Relaxed point defects in Ti4C3N (R-3m)

Each is one defect in a periodic cell, named by the atoms that it adds and removes. Nearby atoms may have rearranged, and its site needn't be the most stable one. Unless it was free, the lattice is the bulk crystal's, which may come from another functional.

One Ti vacancy (C36N12Ti47), relaxed in r2SCAN:
95
Lattice="9.1332 5.2731 0 0 -10.5461 0 3.0444 -3.5154 -9.935" pbc="T T T"
C 3.046 -3.515 -9.907
C 7.619 -0.873 -9.934
Ti 3.044 -12.327 -8.665
Ti 4.569 -9.675 -8.699
Ti 7.618 -9.659 -8.7
Ti 3.046 -7.044 -8.709
Ti 6.081 -7.029 -8.702
Ti 9.122 -7.026 -8.708
Ti 4.549 -4.383 -8.668
Ti 7.603 -4.389 -8.699
Ti 10.651 -4.404 -8.698
Ti 9.142 -1.756 -8.697
Ti 6.099 -1.749 -8.708
Ti 10.677 0.889 -8.667
C 3.044 -10.563 -7.412
C 6.097 -10.541 -7.413
C 4.567 -7.919 -7.414
C 7.603 -7.905 -7.414
C 10.606 -7.881 -7.438
C 3.045 -5.332 -7.44
C 6.074 -5.264 -7.415
C 9.125 -5.268 -7.412
C 4.617 -2.608 -7.439
C 7.619 -2.632 -7.411
C 10.655 -2.646 -7.412
C 9.148 0.009 -7.413
Ti 3.045 -8.795 -6.229
Ti 6.089 -8.788 -6.232
Ti 10.677 -6.211 -6.232
Ti 4.527 -6.105 -6.235
Ti 7.605 -6.149 -6.23
Ti 6.026 -3.504 -6.234
Ti 9.134 -3.516 -6.23
Ti 4.545 -0.939 -6.233
Ti 7.617 -0.876 -6.23
Ti 10.697 -0.83 -6.234
Ti 9.195 1.769 -6.233
N 1.523 -9.65 -4.958
N 4.566 -9.651 -4.959
N 3.045 -7.012 -4.976
N 6.104 -7.038 -4.96
N 9.149 -7.04 -4.974
N 7.625 -4.404 -4.957
N 6.073 -1.766 -4.976
N 9.118 -1.766 -4.959
N 7.597 0.869 -4.96
N 4.647 -4.441 -4.901
N 3.044 -1.663 -4.901
N 10.575 0.832 -4.901
Ti 3.044 -5.235 -3.773
Ti 1.553 -2.655 -3.768
Ti 4.533 -2.654 -3.767
Ti 3.043 -10.537 -3.706
Ti 1.518 -7.898 -3.704
Ti 4.572 -7.895 -3.703
Ti 7.622 -7.919 -3.704
Ti 6.096 -5.275 -3.707
Ti 9.146 -5.276 -3.702
Ti 7.601 -2.648 -3.703
Ti 6.075 -0.003 -3.708
Ti 9.127 -0.006 -3.705
C 3.046 -8.766 -2.513
C 1.52 -6.151 -2.519
C 4.569 -6.15 -2.519
C 7.63 -6.162 -2.508
C 3.044 -3.516 -2.544
C 6.088 -3.517 -2.518
C 9.133 -3.516 -2.513
C 1.524 -0.877 -2.513
C 4.564 -0.877 -2.519
C 7.592 -0.89 -2.514
C 6.09 1.758 -2.519
C 9.133 1.754 -2.518
Ti 1.525 -9.663 -1.224
Ti 3.046 -7.016 -1.24
Ti 6.102 -7.026 -1.227
Ti 1.522 -4.397 -1.247
Ti 4.565 -4.394 -1.247
Ti 7.613 -4.397 -1.224
Ti 3.035 -1.751 -1.241
Ti 6.077 -1.762 -1.24
Ti 9.129 -1.769 -1.227
Ti 4.567 0.883 -1.232
Ti 7.608 0.873 -1.232
Ti 9.144 3.508 -1.232
C 1.525 -7.907 0
C 3.044 -5.271 -0.006
C 6.087 -5.272 -0.003
C 1.524 -2.641 -0.007
C 4.558 -2.633 -0.005
C 7.607 -2.636 0
C 3.047 0.004 -0.003
C 6.087 0 0.001
C 9.132 -0.009 -0.001
C 7.612 2.631 0

One N vacancy (C36N11Ti48), relaxed in r2SCAN:
95
Lattice="9.1332 5.2731 0 0 -10.5461 0 3.0444 -3.5154 -9.935" pbc="T T T"
C 3.047 -8.787 -9.934
C 9.131 -8.788 -9.933
C 6.089 -3.518 -9.934
Ti 3.047 -12.303 -8.703
Ti 4.556 -9.672 -8.711
Ti 7.618 -9.673 -8.716
Ti 3.035 -7.034 -8.713
Ti 6.086 -7.03 -8.679
Ti 9.141 -7.035 -8.713
Ti 4.568 -4.384 -8.71
Ti 7.612 -4.388 -8.711
Ti 10.659 -4.394 -8.701
Ti 6.09 -1.762 -8.703
Ti 9.133 -1.757 -8.708
Ti 10.652 0.882 -8.707
C 3.043 -10.546 -7.416
C 6.089 -10.54 -7.412
C 4.574 -7.906 -7.396
C 7.605 -7.907 -7.396
C 10.655 -7.912 -7.415
C 3.049 -5.277 -7.411
C 6.089 -5.28 -7.396
C 9.127 -5.276 -7.412
C 4.567 -2.636 -7.416
C 7.61 -2.635 -7.416
C 10.655 -2.637 -7.416
C 9.134 0.001 -7.416
Ti 6.087 -8.883 -6.266
Ti 4.485 -6.104 -6.266
Ti 7.693 -6.104 -6.266
Ti 3.061 -8.778 -6.237
Ti 10.675 -6.15 -6.226
Ti 3.033 -3.499 -6.225
Ti 6.089 -3.536 -6.237
Ti 9.144 -3.5 -6.225
Ti 4.558 -0.895 -6.225
Ti 7.618 -0.897 -6.226
Ti 10.636 -0.877 -6.226
Ti 9.115 1.768 -6.237
N 1.522 -9.667 -4.968
N 4.573 -9.657 -4.968
N 3.057 -7.031 -4.967
N 9.12 -7.031 -4.968
N 1.522 -4.394 -4.968
N 4.573 -4.407 -4.967
N 7.605 -4.405 -4.967
N 3.044 -1.758 -4.967
N 6.089 -1.758 -4.968
N 9.134 -1.758 -4.968
N 7.605 0.891 -4.968
Ti 3.034 -10.561 -3.71
Ti 4.485 -7.957 -3.669
Ti 7.693 -7.958 -3.669
Ti 1.503 -7.911 -3.709
Ti 3.063 -5.284 -3.698
Ti 9.117 -5.283 -3.698
Ti 6.09 -5.179 -3.669
Ti 1.541 -2.638 -3.709
Ti 4.56 -2.619 -3.709
Ti 7.62 -2.62 -3.71
Ti 6.089 0.02 -3.698
Ti 9.144 -0.017 -3.71
C 3.051 -8.785 -2.523
C 4.572 -6.155 -2.539
C 7.604 -6.155 -2.539
C 1.523 -6.15 -2.52
C 3.043 -3.516 -2.519
C 6.088 -3.522 -2.523
C 9.135 -3.516 -2.519
C 1.522 -0.878 -2.519
C 4.568 -0.881 -2.519
C 7.61 -0.879 -2.519
C 6.089 1.765 -2.539
C 9.128 1.761 -2.524
Ti 6.092 -7.032 -1.256
Ti 1.519 -9.667 -1.234
Ti 3.036 -7.027 -1.222
Ti 1.526 -4.397 -1.228
Ti 4.559 -4.389 -1.219
Ti 7.621 -4.39 -1.224
Ti 3.044 -1.758 -1.227
Ti 6.088 -1.753 -1.232
Ti 9.131 -1.759 -1.232
Ti 4.566 0.873 -1.224
Ti 7.61 0.868 -1.225
Ti 9.143 3.518 -1.222
C 1.523 -7.909 0
C 3.047 -5.273 -0.002
C 1.523 -2.637 -0.001
C 4.566 -2.637 0
C 7.61 -2.637 0
C 6.089 0.002 -0.001
C 4.567 2.637 0
C 7.611 2.637 0.001
C 9.131 5.271 -0.001
